Relaxed structures from a DFT study of Zr on Ta's site in Ta2O5 (C2/c)

They can include metastable forms and reference structures, such as a clean host or a free molecule. Learned potentials proposed many of the starting structures, and made any amorphous part.

A periodic cell (O50Ta19Zr, charge -1), relaxed in r2SCAN:
70
Lattice="6.4114 -7.3006 0.0282 -7.7548 -2.4335 5.341 -5.068 -7.3006 -5.3974" pbc="T T T"
Ta -0.771 -13.414 -4.119
O -5.506 -6.911 -4.054
Ta -3.628 -10.975 -3.958
Zr -3.662 -6.124 -3.973
O -1.805 -14.946 -3.372
O -1.781 -10.082 -3.389
O -4.292 -9.455 -2.85
O 2.064 -11.844 -2.808
O -7.173 -9.989 -2.582
O -0.77 -7.564 -2.555
O -0.764 -12.433 -2.547
O -3.275 -11.807 -2.023
O 3.136 -9.375 -1.984
O -3.271 -6.963 -1.948
Ta -7.85 -8.491 -1.458
O -6.084 -12.62 -1.394
Ta -1.447 -10.95 -1.437
O -6.073 -7.79 -1.353
Ta -1.453 -6.058 -1.43
Ta -4.329 -13.39 -1.278
Ta 2.098 -10.912 -1.251
O 0.321 -10.205 -1.326
Ta -4.296 -8.498 -1.273
Ta 2.109 -6.061 -1.255
O 0.334 -5.362 -1.334
O -2.437 -14.243 -0.699
O -8.848 -11.837 -0.747
O -2.455 -9.389 -0.692
O 3.947 -6.951 -0.677
O -2.46 -4.514 -0.691
O -4.98 -14.861 -0.277
O -4.961 -10.005 -0.158
O 1.45 -7.585 -0.154
O -4.965 -5.127 -0.158
O 1.445 -2.72 -0.143
O -7.848 -14.336 0.109
O -1.436 -11.89 0.142
O -7.835 -9.465 0.103
O -1.431 -7.028 0.146
O -1.446 -2.17 0.127
O -10.308 -10.153 0.593
O -3.95 -12.51 0.667
O -3.954 -7.651 0.682
O 2.434 -5.214 0.682
O -3.95 -2.771 0.691
Ta -8.53 -10.969 1.221
Ta -2.108 -8.54 1.244
Ta -8.529 -6.105 1.227
O -6.738 -11.682 1.298
O -6.746 -6.805 1.315
O -0.34 -4.367 1.339
Ta -2.12 -3.667 1.255
Ta -4.973 -10.975 1.408
O -0.334 -9.247 1.354
Ta 1.438 -8.521 1.436
Ta -4.971 -6.099 1.406
O -3.126 -10.074 1.994
O -9.502 -7.62 1.995
O -3.122 -5.217 1.984
O -5.645 -9.466 2.517
O 0.775 -6.997 2.505
O -5.627 -4.609 2.527
O -2.106 -7.571 2.814
O -8.515 -5.111 2.784
O -4.62 -6.961 3.349
O -4.622 -2.084 3.351
Ta -2.776 -10.925 3.939
Ta -2.771 -6.072 3.936
O -0.996 -10.223 4.039
Ta -5.631 -3.633 4.103

A periodic cell (O50Ta19Zr, charge +1), relaxed in r2SCAN:
70
Lattice="6.4114 -7.3006 0.0282 -7.7548 -2.4335 5.341 -5.068 -7.3006 -5.3974" pbc="T T T"
Ta -0.84 -13.405 -4.137
Zr -3.74 -6.331 -4.075
Ta -3.62 -10.952 -3.962
O -5.592 -6.951 -4.046
O -1.841 -14.953 -3.355
O -1.758 -10.072 -3.387
O 2.829 -11.794 -2.896
O -4.284 -9.438 -2.868
O -0.838 -7.449 -2.665
O -7.18 -9.984 -2.557
O -0.764 -12.47 -2.537
O -3.232 -11.81 -2.014
O 3.133 -9.348 -1.956
O -3.306 -6.97 -1.956
Ta -1.443 -10.919 -1.526
O 0.435 -10.351 -1.491
Ta -7.855 -8.466 -1.47
O -6.111 -12.625 -1.389
Ta -1.498 -6.127 -1.351
O 0.277 -5.376 -1.371
Ta -4.313 -8.519 -1.261
O -6.078 -7.79 -1.347
Ta 2.056 -6.052 -1.257
Ta -4.368 -13.377 -1.225
Ta 2.206 -10.864 -1.08
O -8.851 -11.844 -0.754
O -2.419 -9.387 -0.71
O 3.917 -6.957 -0.681
O -2.458 -14.247 -0.625
O -2.429 -4.541 -0.597
O -5.011 -14.856 -0.25
O -4.95 -10.019 -0.154
O -4.936 -5.194 -0.238
O 1.451 -2.747 -0.169
O 1.423 -7.584 -0.148
O -7.861 -14.339 0.125
O -7.818 -9.469 0.085
O -1.366 -11.783 0.164
O -1.405 -7.063 0.194
O -1.46 -2.194 0.161
O -10.3 -10.187 0.543
O -3.933 -12.463 0.633
O -3.969 -2.788 0.649
O -3.944 -7.676 0.683
O 2.413 -5.217 0.674
Ta -8.475 -5.899 1.142
Ta -8.489 -10.959 1.157
O -6.731 -11.71 1.318
Ta -2.122 -8.595 1.272
O -6.788 -6.803 1.3
Ta -2.062 -3.703 1.315
Ta -4.988 -10.947 1.443
O -0.339 -9.279 1.357
Ta -4.983 -6.13 1.374
O -0.309 -4.401 1.393
Ta 1.386 -8.457 1.482
O -3.135 -10.093 2.018
O -3.142 -5.228 1.984
O -9.926 -7.375 2.164
O -5.641 -4.613 2.45
O -5.679 -9.452 2.504
O 0.743 -6.982 2.526
O -2.112 -7.599 2.825
O -8.521 -5.091 2.798
O -4.648 -6.967 3.334
O -4.632 -2.097 3.334
Ta -2.791 -6.109 3.924
Ta -2.772 -10.92 3.992
Ta -5.622 -3.675 4.042
O -0.981 -10.229 4.088

A periodic cell (O120Ta47Zr, charge -1), relaxed in r2SCAN:
168
Lattice="-12.8228 0 -0.0563 -3.7247 7.3006 -10.7666 -3.7247 -7.3006 -10.7666" pbc="T T T"
O -17.761 -0.427 -20.946
O -7.9 0.401 -20.188
O -10.61 -0.347 -19.534
O -13.111 0.262 -19.007
O -15.987 -0.271 -18.744
O -12.08 -2.093 -18.18
O -18.484 0.336 -18.139
Ta -10.237 -1.194 -17.605
Ta -16.662 1.239 -17.625
O -8.461 -0.497 -17.492
O -14.875 1.934 -17.516
Ta -6.682 -1.199 -17.409
Ta -13.103 1.231 -17.438
O -17.662 -2.094 -16.883
O -11.251 0.346 -16.863
O -17.667 2.788 -16.877
O -7.348 -2.71 -16.296
O -13.755 -0.275 -16.317
O -7.35 2.171 -16.289
O -10.243 -2.167 -16.037
O -16.646 0.269 -16.047
O -10.24 2.701 -16.027
O -12.747 -2.788 -15.5
O -6.339 -0.355 -15.453
O -12.747 2.082 -15.494
Ta -10.905 -3.67 -14.915
O -15.54 -1.946 -14.851
Ta -17.314 -1.233 -14.942
Ta -10.906 1.192 -14.919
Ta -17.321 3.635 -14.937
O -9.128 -4.377 -14.825
O -9.126 0.49 -14.824
O -15.545 2.927 -14.845
Ta -13.767 3.63 -14.757
Ta -7.351 -3.67 -14.725
Ta -13.762 -1.248 -14.745
Ta -7.352 1.197 -14.729
O -11.922 -0.347 -14.183
O -11.914 4.508 -14.182
O -5.515 -2.78 -14.147
O -5.51 2.087 -14.143
O -14.419 -4.568 -13.69
O -8.026 -2.166 -13.613
O -14.437 0.266 -13.64
O -8.018 2.7 -13.607
O -14.417 5.127 -13.643
O -17.321 -5.131 -13.374
O -17.321 -0.271 -13.369
O -17.32 4.606 -13.368
O -10.9 -2.706 -13.349
O -10.901 2.153 -13.347
O -7.011 -4.521 -12.781
O -13.406 -2.08 -12.817
O -7.009 0.346 -12.777
O -13.413 2.77 -12.813
O -7.006 5.218 -12.775
Ta -11.584 -6.062 -12.227
Ta -5.168 -3.629 -12.197
O -16.227 -2.894 -12.186
Ta -11.595 -1.212 -12.228
Ta -5.165 1.231 -12.2
O -16.213 1.938 -12.162
Ta -11.568 3.657 -12.232
Ta -5.161 6.111 -12.193
O -9.807 -5.355 -12.147
Ta -14.472 -3.665 -12.074
O -9.808 -0.495 -12.144
Ta -14.434 1.233 -12.073
O -9.794 4.371 -12.139
Ta -14.422 6.1 -12.064
Ta -8.034 -6.061 -12.041
Ta -8.037 -1.197 -12.045
Ta -8.019 3.672 -12.041
O -12.582 -4.516 -11.494
O -6.189 -2.087 -11.461
O -12.598 0.347 -11.489
O -6.181 2.778 -11.461
O -12.575 5.193 -11.512
O -15.12 -5.128 -11.077
O -15.105 -0.268 -10.952
O -15.106 4.571 -10.975
O -8.7 -2.697 -10.925
O -8.692 2.163 -10.928
O -8.701 7.031 -10.931
O -11.561 -7.034 -10.664
O -11.578 -2.159 -10.656
O -11.575 2.695 -10.659
O -5.174 -4.599 -10.63
O -5.171 0.268 -10.63
O -5.171 5.129 -10.636
O -7.711 -5.207 -10.11
O -14.094 -2.779 -10.13
O -7.681 -0.347 -10.097
O -14.089 2.085 -10.123
O -7.68 4.52 -10.096
Ta -5.851 -6.112 -9.515
O -10.48 -4.37 -9.45
Ta -12.263 -3.676 -9.541
Ta -5.842 -1.241 -9.518
O -10.473 0.488 -9.45
Ta -12.249 1.195 -9.545
Ta -5.839 3.631 -9.516
O -10.475 5.349 -9.463
Ta -12.262 6.07 -9.549
Zr -15.145 -6.126 -9.4
Ta -8.706 -3.67 -9.358
O -4.064 -1.939 -9.425
Ta -15.106 -1.242 -9.388
Ta -8.698 1.197 -9.36
O -4.062 2.927 -9.42
Ta -15.106 3.635 -9.392
Ta -8.71 6.065 -9.361
O -13.229 -5.191 -8.771
O -6.859 -2.779 -8.779
O -13.27 -0.344 -8.806
O -6.855 2.086 -8.78
O -13.263 4.51 -8.807
O -3.006 -4.539 -8.21
O -9.37 -2.16 -8.242
O -2.955 0.268 -8.215
O -9.365 2.702 -8.249
O -2.944 5.143 -8.221
O -12.249 -2.687 -7.98
O -5.842 -0.27 -7.951
O -12.251 2.16 -7.974
O -5.851 -5.132 -7.94
O -5.838 4.601 -7.95
O -8.365 -4.522 -7.413
O -14.76 -2.075 -7.436
O -8.35 0.346 -7.414
O -14.763 2.778 -7.44
Ta -12.918 -1.201 -6.858
Ta -12.922 3.668 -6.862
Ta -6.508 -3.639 -6.834
O -11.144 -0.488 -6.76
Ta -6.509 1.232 -6.832
O -11.146 4.373 -6.769
O -4.747 -2.909 -6.716
Ta -9.367 -1.199 -6.67
O -4.733 1.939 -6.74
Ta -9.37 3.667 -6.676
Ta -2.966 -3.622 -6.649
Ta -2.955 1.233 -6.647
O -7.532 -2.088 -6.095
O -13.938 0.349 -6.119
O -7.525 2.778 -6.1
O -10.04 -2.706 -5.561
O -10.032 2.151 -5.577
O -3.623 -0.27 -5.529
O -12.922 -2.161 -5.286
O -6.51 0.265 -5.266
O -12.922 2.7 -5.292
O -2.608 -2.771 -4.676
O -9.021 -0.348 -4.728
O -2.61 2.085 -4.699
Ta -13.592 1.198 -4.173
Ta -7.186 -1.24 -4.146
O -11.816 0.493 -4.079
O -5.405 -1.94 -4.049
Ta -3.631 -1.233 -3.956
Ta -10.041 1.207 -3.991
O -1.785 -0.342 -3.373
O -8.193 2.084 -3.418
O -4.301 0.272 -2.847
O -7.186 -0.269 -2.583
O -9.693 0.349 -2.054
O -12.476 -0.497 -1.388
O -2.472 0.347 -0.702

A periodic cell (O120Ta47Zr, charge +1), relaxed in r2SCAN:
168
Lattice="-12.8228 0 -0.0563 -3.7247 7.3006 -10.7666 -3.7247 -7.3006 -10.7666" pbc="T T T"
O -7.98 0.366 -20.17
O -10.64 -0.357 -19.528
O -13.126 0.257 -19.009
O -16.046 -0.142 -18.844
O -12.083 -2.095 -18.177
O -18.512 0.335 -18.134
Ta -10.243 -1.205 -17.595
O -8.466 -0.512 -17.481
Ta -16.686 1.182 -17.536
O -14.907 1.918 -17.54
Ta -6.693 -1.222 -17.391
Ta -13.123 1.225 -17.446
O -17.66 -2.091 -16.869
O -11.254 0.349 -16.867
O -17.612 2.78 -16.784
O -7.293 2.13 -16.362
O -7.353 -2.725 -16.284
O -13.763 -0.267 -16.308
O -10.248 -2.164 -16.018
O -16.614 0.237 -15.995
O -10.212 2.723 -16.04
O -12.753 -2.782 -15.491
O -12.722 2.081 -15.512
O -6.325 -0.361 -15.441
Ta -10.88 1.208 -14.952
Ta -10.917 -3.663 -14.908
Ta -17.338 -1.286 -14.899
Ta -17.222 3.624 -14.887
O -9.146 -4.387 -14.811
O -15.551 -1.969 -14.833
O -9.104 0.506 -14.85
O -15.486 2.901 -14.815
Ta -13.703 3.634 -14.776
Ta -7.378 -3.683 -14.708
Ta -13.788 -1.255 -14.739
Ta -7.329 1.207 -14.744
O -11.911 -0.336 -14.185
O -11.899 4.517 -14.191
O -5.529 -2.806 -14.125
O -5.488 2.103 -14.143
O -14.419 -4.579 -13.657
O -14.422 5.132 -13.693
O -8.026 -2.167 -13.605
O -14.429 0.266 -13.633
O -7.994 2.718 -13.645
O -17.327 -0.286 -13.354
O -10.889 2.156 -13.368
O -17.33 -5.139 -13.347
O -10.903 -2.702 -13.33
O -17.295 4.63 -13.347
O -7.026 -4.525 -12.763
O -13.399 -2.081 -12.811
O -7.009 0.354 -12.794
O -13.394 2.783 -12.819
O -6.994 5.223 -12.792
Ta -11.59 -1.14 -12.315
Ta -11.599 -6.058 -12.227
Ta -5.183 -3.643 -12.17
O -16.245 -2.899 -12.176
O -9.804 -0.473 -12.172
Ta -5.165 1.231 -12.197
O -16.216 1.952 -12.176
Ta -11.545 3.649 -12.239
O -9.776 4.374 -12.152
Ta -5.156 6.129 -12.181
O -9.827 -5.336 -12.136
Ta -14.434 1.259 -12.08
Ta -8.004 3.665 -12.056
Ta -14.417 6.065 -12.108
Ta -8.067 -6.052 -12.027
Ta -14.498 -3.666 -12.046
Ta -8.029 -1.187 -12.042
O -6.198 -2.088 -11.458
O -12.595 0.364 -11.499
O -6.176 2.782 -11.465
O -12.563 5.194 -11.515
O -12.599 -4.519 -11.414
O -15.146 -5.125 -11.025
O -15.094 4.56 -10.992
O -8.719 -2.683 -10.917
O -15.114 -0.228 -10.946
O -8.684 2.164 -10.945
O -8.714 7.028 -10.931
O -11.554 -7.047 -10.679
O -11.556 2.703 -10.661
O -5.181 -4.599 -10.595
O -11.529 -2.046 -10.639
O -5.17 0.271 -10.625
O -5.179 5.139 -10.634
O -14.087 -2.712 -10.159
O -14.031 6.849 -10.212
O -7.745 -5.206 -10.108
O -7.678 -0.34 -10.1
O -14.077 2.102 -10.125
O -7.678 4.521 -10.108
Ta -12.222 -3.453 -9.634
Ta -12.235 6.049 -9.575
Zr -15.223 -6.327 -9.486
Ta -5.927 -6.107 -9.518
Ta -5.841 -1.233 -9.514
O -10.468 0.501 -9.45
Ta -12.243 1.211 -9.54
Ta -5.833 3.633 -9.516
O -10.531 -4.348 -9.439
O -4.056 -1.933 -9.423
Ta -15.122 -1.18 -9.376
Ta -8.695 1.21 -9.367
O -4.054 2.939 -9.418
Ta -15.1 3.643 -9.394
O -10.474 5.33 -9.438
Ta -8.702 6.052 -9.36
Ta -8.74 -3.648 -9.347
O -6.865 -2.784 -8.787
O -13.264 -0.321 -8.792
O -6.849 2.091 -8.78
O -13.255 4.532 -8.797
O -13.66 -4.934 -8.594
O -15.059 -4.498 -8.331
O -9.375 -2.144 -8.242
O -2.963 0.304 -8.211
O -9.362 2.708 -8.25
O -2.937 5.167 -8.234
O -12.258 -2.652 -7.97
O -12.244 2.174 -7.969
O -5.856 -5.158 -7.936
O -5.838 -0.272 -7.942
O -5.842 4.602 -7.949
O -8.35 -4.52 -7.412
O -14.758 -2.026 -7.409
O -8.342 0.357 -7.417
O -14.76 2.794 -7.434
Ta -6.506 -3.639 -6.859
O -4.634 -3.052 -6.86
Ta -12.914 3.673 -6.852
Ta -12.903 -1.165 -6.831
Ta -6.508 1.244 -6.834
O -11.146 4.391 -6.762
Ta -9.35 -1.178 -6.665
O -11.126 -0.471 -6.741
O -4.731 1.952 -6.73
Ta -9.373 3.666 -6.674
Ta -2.954 1.263 -6.631
Ta -2.851 -3.545 -6.483
O -7.496 -2.082 -6.111
O -13.932 0.368 -6.108
O -7.529 2.781 -6.089
O -10.01 -2.711 -5.582
O -10.04 2.158 -5.568
O -3.61 -0.268 -5.527
O -12.917 -2.16 -5.269
O -6.503 0.278 -5.265
O -12.921 2.713 -5.275
O -2.603 -2.777 -4.717
O -9.009 -0.343 -4.726
O -2.616 2.087 -4.684
Ta -13.587 1.215 -4.162
O -5.388 -1.939 -4.079
Ta -7.171 -1.218 -4.15
O -11.819 0.495 -4.065
Ta -10.046 1.214 -3.985
Ta -3.647 -1.168 -3.92
O -1.786 -0.336 -3.368
O -8.204 2.092 -3.398
O -4.337 0.297 -2.862
O -7.172 -0.259 -2.581
O -9.69 0.34 -2.051
O -12.462 -0.484 -1.343
O -2.498 0.354 -0.71

A periodic cell (O50Ta19Zr, net moment 1 μB), relaxed in HSE06:
70
Lattice="6.4114 -7.3006 0.0282 -7.7548 -2.4335 5.341 -5.068 -7.3006 -5.3974" pbc="T T T"
Ta -0.797 -13.396 -4.115
O -5.504 -6.847 -4.071
Ta -3.619 -10.929 -3.987
Zr -3.656 -6.206 -3.827
O -1.806 -14.932 -3.358
O -1.778 -10.065 -3.384
O 2.076 -11.841 -2.814
O -4.272 -9.436 -2.836
O -0.79 -12.414 -2.56
O -7.191 -10.001 -2.588
O -0.793 -7.553 -2.575
O -3.271 -11.769 -2.046
O 3.143 -9.386 -1.99
O -3.277 -6.977 -1.923
Ta -7.838 -8.535 -1.49
Ta -4.253 -13.281 -1.362
Ta -1.41 -10.922 -1.435
O -6.082 -7.819 -1.355
Ta -1.421 -6.071 -1.419
O -6.065 -12.73 -1.34
O 0.346 -10.224 -1.307
Ta 2.118 -6.071 -1.251
O 0.345 -5.379 -1.323
Ta 2.122 -10.933 -1.249
Ta -4.305 -8.534 -1.237
O -2.573 -14.311 -0.678
O -8.848 -11.839 -0.74
O -2.454 -9.395 -0.68
O 3.947 -6.95 -0.666
O -2.45 -4.522 -0.682
O -4.861 -14.898 -0.281
O -4.943 -5.131 -0.151
O 1.45 -2.699 -0.153
O -4.958 -10.021 -0.144
O 1.465 -7.571 -0.137
O -7.853 -14.342 0.095
O -1.472 -11.933 0.084
O -7.853 -9.467 0.081
O -1.443 -7.033 0.142
O -1.458 -2.169 0.115
O -10.313 -10.134 0.577
O -3.96 -12.511 0.659
O -3.96 -7.652 0.684
O 2.438 -5.185 0.678
O -3.944 -2.76 0.682
Ta -8.529 -10.96 1.208
Ta -8.556 -6.093 1.249
Ta -2.121 -3.675 1.237
O -6.742 -11.646 1.31
Ta -2.116 -8.531 1.253
O -6.762 -6.764 1.297
Ta -4.971 -10.979 1.428
O -0.336 -9.211 1.352
Ta 1.439 -8.523 1.427
Ta -4.984 -6.094 1.404
O -0.332 -4.318 1.357
O -3.129 -10.07 2.001
O -9.509 -7.613 2.022
O -3.113 -5.21 1.988
O -5.633 -9.469 2.534
O 0.791 -6.979 2.506
O -5.612 -4.612 2.531
O -2.118 -7.571 2.812
O -8.523 -5.1 2.775
O -4.62 -6.963 3.343
O -4.632 -2.086 3.327
Ta -2.78 -10.918 3.946
Ta -2.798 -6.086 3.932
O -0.996 -10.244 4.034
Ta -5.629 -3.623 4.084

A periodic cell (O50Ta19Zr, net moment 1 μB), relaxed in DD-RSH-CAM:
70
Lattice="6.4114 -7.3006 0.0282 -7.7548 -2.4335 5.341 -5.068 -7.3006 -5.3974" pbc="T T T"
Ta -0.798 -13.39 -4.126
O -5.505 -6.813 -4.071
Ta -3.614 -10.917 -3.985
Zr -3.653 -6.221 -3.801
O -1.804 -14.921 -3.354
O -1.779 -10.053 -3.38
O 2.092 -11.861 -2.786
O -4.257 -9.441 -2.818
O -0.806 -12.4 -2.583
O -7.211 -9.981 -2.605
O -0.812 -7.541 -2.595
O -3.274 -11.775 -2.057
O 3.142 -9.395 -1.995
O -3.278 -6.99 -1.923
Ta -7.852 -8.525 -1.489
Ta -4.237 -13.289 -1.351
Ta -1.41 -10.921 -1.444
O -6.08 -7.852 -1.353
Ta -1.416 -6.07 -1.423
O -6.053 -12.771 -1.337
O 0.349 -10.254 -1.307
O 0.352 -5.41 -1.323
Ta 2.128 -10.939 -1.24
Ta -4.307 -8.547 -1.222
Ta 2.129 -6.075 -1.245
O -2.569 -14.309 -0.677
O -8.846 -11.846 -0.735
O -2.454 -9.404 -0.673
O 3.948 -6.961 -0.662
O -2.447 -4.53 -0.67
O -4.879 -14.912 -0.271
O -4.945 -10.02 -0.124
O 1.482 -7.559 -0.116
O -4.929 -5.12 -0.129
O 1.463 -2.688 -0.141
O -7.872 -14.349 0.074
O -1.491 -11.938 0.062
O -7.867 -9.473 0.064
O -1.455 -7.041 0.122
O -1.471 -2.178 0.094
O -10.312 -10.132 0.57
O -3.967 -12.508 0.653
O -3.961 -7.645 0.678
O 2.436 -5.174 0.673
O -3.945 -2.751 0.675
Ta -8.533 -10.953 1.197
Ta -2.118 -8.526 1.247
Ta -8.566 -6.098 1.23
Ta -2.124 -3.665 1.236
O -6.743 -11.616 1.313
O -0.334 -9.178 1.35
O -6.762 -6.731 1.297
Ta -4.969 -10.981 1.439
Ta 1.443 -8.518 1.437
Ta -4.98 -6.09 1.414
O -0.331 -4.283 1.361
O -3.13 -10.062 2.004
O -9.512 -7.61 2.027
O -3.11 -5.198 1.996
O 0.808 -6.985 2.526
O -5.596 -4.62 2.549
O -5.618 -9.481 2.553
O -8.543 -5.094 2.745
O -2.133 -7.562 2.791
O -4.616 -6.969 3.339
O -4.635 -2.09 3.321
Ta -2.782 -10.925 3.932
Ta -2.792 -6.088 3.925
O -0.997 -10.278 4.028
Ta -5.626 -3.622 4.09

A periodic cell (O50Ta19Zr, charge +1), relaxed in HSE06:
70
Lattice="6.4114 -7.3006 0.0282 -7.7548 -2.4335 5.341 -5.068 -7.3006 -5.3974" pbc="T T T"
Ta -0.845 -13.4 -4.144
O -5.585 -6.916 -4.051
Zr -3.731 -6.325 -4.068
Ta -3.616 -10.949 -3.954
O -1.759 -10.063 -3.379
O -1.839 -14.947 -3.35
O 2.838 -11.812 -2.884
O -4.273 -9.446 -2.851
O -0.853 -7.442 -2.683
O -0.775 -12.46 -2.557
O -7.194 -9.977 -2.578
O -3.227 -11.814 -2.016
O 3.135 -9.359 -1.963
O -3.307 -6.98 -1.962
Ta -1.441 -10.922 -1.533
O 0.439 -10.376 -1.486
Ta -7.858 -8.471 -1.475
O -6.11 -12.654 -1.386
O -6.077 -7.821 -1.35
Ta -1.501 -6.132 -1.363
O 0.277 -5.406 -1.371
Ta -4.309 -8.526 -1.253
Ta 2.059 -6.057 -1.251
Ta -4.365 -13.385 -1.212
Ta 2.206 -10.868 -1.079
O -8.853 -11.85 -0.746
O -2.419 -9.394 -0.703
O 3.917 -6.965 -0.676
O -2.454 -14.253 -0.618
O -2.431 -4.548 -0.593
O -4.997 -14.854 -0.231
O -4.922 -5.187 -0.218
O -4.941 -10.012 -0.134
O 1.435 -7.575 -0.126
O 1.463 -2.74 -0.148
O -7.874 -14.345 0.106
O -1.375 -11.788 0.149
O -7.834 -9.476 0.066
O -1.473 -2.201 0.142
O -1.421 -7.067 0.174
O -10.303 -10.182 0.535
O -3.933 -12.456 0.629
O -3.97 -2.782 0.637
O -3.944 -7.669 0.675
O 2.412 -5.21 0.667
Ta -8.476 -5.893 1.133
Ta -8.495 -10.951 1.154
O -6.734 -11.678 1.318
Ta -2.128 -8.591 1.265
O -6.782 -6.773 1.298
Ta -2.064 -3.7 1.308
O -0.341 -9.247 1.358
Ta -4.978 -6.126 1.381
O -0.31 -4.374 1.392
Ta -4.986 -10.942 1.451
Ta 1.388 -8.449 1.493
O -3.135 -10.085 2.023
O -3.14 -5.221 1.989
O -9.935 -7.369 2.17
O -5.668 -9.46 2.523
O 0.756 -6.987 2.547
O -5.627 -4.622 2.468
O -2.124 -7.591 2.807
O -8.531 -5.081 2.779
O -4.648 -6.975 3.327
O -4.632 -2.104 3.329
Ta -2.795 -6.113 3.919
Ta -2.777 -10.925 3.984
Ta -5.619 -3.68 4.047
O -0.982 -10.259 4.089

A periodic cell (O50Ta19Zr, charge -1), relaxed in HSE06:
70
Lattice="6.4114 -7.3006 0.0282 -7.7548 -2.4335 5.341 -5.068 -7.3006 -5.3974" pbc="T T T"
Ta -0.777 -13.412 -4.127
O -5.511 -6.875 -4.056
Ta -3.625 -10.97 -3.951
Zr -3.655 -6.118 -3.967
O -1.806 -14.941 -3.366
O -1.781 -10.074 -3.383
O 2.075 -11.85 -2.789
O -4.28 -9.461 -2.832
O -0.779 -12.425 -2.567
O -7.186 -9.983 -2.603
O -0.784 -7.557 -2.577
O -3.274 -11.813 -2.028
O 3.137 -9.382 -1.99
O -3.271 -6.972 -1.954
Ta -7.853 -8.497 -1.465
O -6.084 -12.651 -1.393
Ta -1.452 -10.955 -1.444
O -6.071 -7.821 -1.354
Ta -1.457 -6.065 -1.439
Ta -4.326 -13.399 -1.268
O 0.321 -10.236 -1.327
Ta -4.29 -8.503 -1.266
O 0.333 -5.393 -1.335
Ta 2.101 -10.918 -1.246
Ta 2.11 -6.066 -1.247
O -2.434 -14.251 -0.69
O -8.847 -11.847 -0.741
O -2.455 -9.394 -0.684
O 3.945 -6.957 -0.674
O -2.459 -4.521 -0.687
O -4.965 -14.852 -0.262
O -4.947 -9.998 -0.138
O 1.462 -7.578 -0.132
O -4.952 -5.121 -0.137
O 1.458 -2.714 -0.124
O -7.861 -14.343 0.091
O -1.45 -11.897 0.122
O -7.847 -9.474 0.083
O -1.444 -7.035 0.127
O -1.459 -2.175 0.108
O -10.304 -10.15 0.585
O -3.95 -12.504 0.663
O -3.954 -7.644 0.677
O 2.432 -5.206 0.676
O -3.951 -2.764 0.684
Ta -8.537 -10.966 1.213
Ta -2.111 -8.534 1.237
Ta -8.531 -6.101 1.223
Ta -2.125 -3.662 1.247
O -6.739 -11.652 1.299
O -6.744 -6.774 1.317
O -0.341 -4.336 1.339
Ta -4.97 -10.97 1.416
O -0.335 -9.216 1.354
Ta 1.442 -8.515 1.445
Ta -4.967 -6.093 1.414
O -3.126 -10.066 1.999
O -9.497 -7.61 2.001
O -3.121 -5.209 1.988
O -5.635 -9.475 2.537
O 0.789 -7.005 2.526
O -5.612 -4.617 2.548
O -2.118 -7.563 2.795
O -8.525 -5.1 2.766
O -4.621 -6.97 3.343
O -4.622 -2.092 3.346
Ta -2.778 -10.928 3.932
Ta -2.775 -6.078 3.929
O -0.994 -10.252 4.043
Ta -5.625 -3.637 4.113

A periodic cell (O50Ta19Zr, atomic moments summing to 0.8 μB), relaxed in HSE06:
70
Lattice="6.4114 -7.3006 0.0282 -7.7548 -2.4335 5.341 -5.068 -7.3006 -5.3974" pbc="T T T"
Ta -0.799 -13.397 -4.118
O -5.506 -6.852 -4.072
Ta -3.618 -10.93 -3.984
Zr -3.657 -6.207 -3.828
O -1.806 -14.934 -3.358
O -1.78 -10.065 -3.383
O 2.073 -11.842 -2.815
O -4.274 -9.437 -2.837
O -0.789 -12.413 -2.561
O -7.191 -10.002 -2.588
O -0.791 -7.552 -2.574
O -3.27 -11.768 -2.045
O 3.145 -9.386 -1.991
O -3.276 -6.977 -1.923
Ta -7.839 -8.534 -1.491
Ta -4.252 -13.28 -1.358
Ta -1.412 -10.921 -1.437
O -6.081 -7.815 -1.355
Ta -1.422 -6.071 -1.421
O -6.065 -12.726 -1.339
O 0.346 -10.222 -1.307
O 0.345 -5.375 -1.323
Ta 2.123 -10.931 -1.247
Ta -4.304 -8.533 -1.235
Ta 2.119 -6.069 -1.25
O -2.571 -14.31 -0.678
O -8.849 -11.838 -0.74
O -2.454 -9.394 -0.679
O 3.945 -6.949 -0.667
O -2.452 -4.521 -0.683
O -4.862 -14.897 -0.281
O -4.944 -5.129 -0.151
O 1.449 -2.698 -0.153
O -4.96 -10.022 -0.144
O 1.464 -7.569 -0.136
O -7.853 -14.343 0.096
O -1.471 -11.934 0.084
O -7.852 -9.469 0.081
O -1.441 -7.033 0.143
O -1.456 -2.169 0.116
O -10.312 -10.134 0.577
O -3.959 -12.512 0.66
O -3.96 -7.653 0.684
O 2.437 -5.185 0.678
O -3.944 -2.76 0.682
Ta -8.529 -10.961 1.207
Ta -8.556 -6.093 1.247
Ta -2.122 -3.676 1.235
O -6.742 -11.651 1.311
Ta -2.117 -8.532 1.251
O -6.761 -6.767 1.297
Ta -4.97 -10.979 1.43
O -0.336 -9.215 1.352
Ta 1.44 -8.524 1.429
Ta -4.982 -6.095 1.406
O -0.333 -4.322 1.357
O -3.13 -10.071 2.001
O -9.511 -7.614 2.022
O -3.114 -5.211 1.987
O -5.635 -9.47 2.533
O 0.791 -6.979 2.507
O -5.613 -4.613 2.532
O -2.117 -7.571 2.813
O -8.521 -5.098 2.775
O -4.619 -6.963 3.342
O -4.632 -2.085 3.327
Ta -2.781 -10.916 3.944
Ta -2.798 -6.086 3.93
O -0.995 -10.24 4.035
Ta -5.627 -3.622 4.087
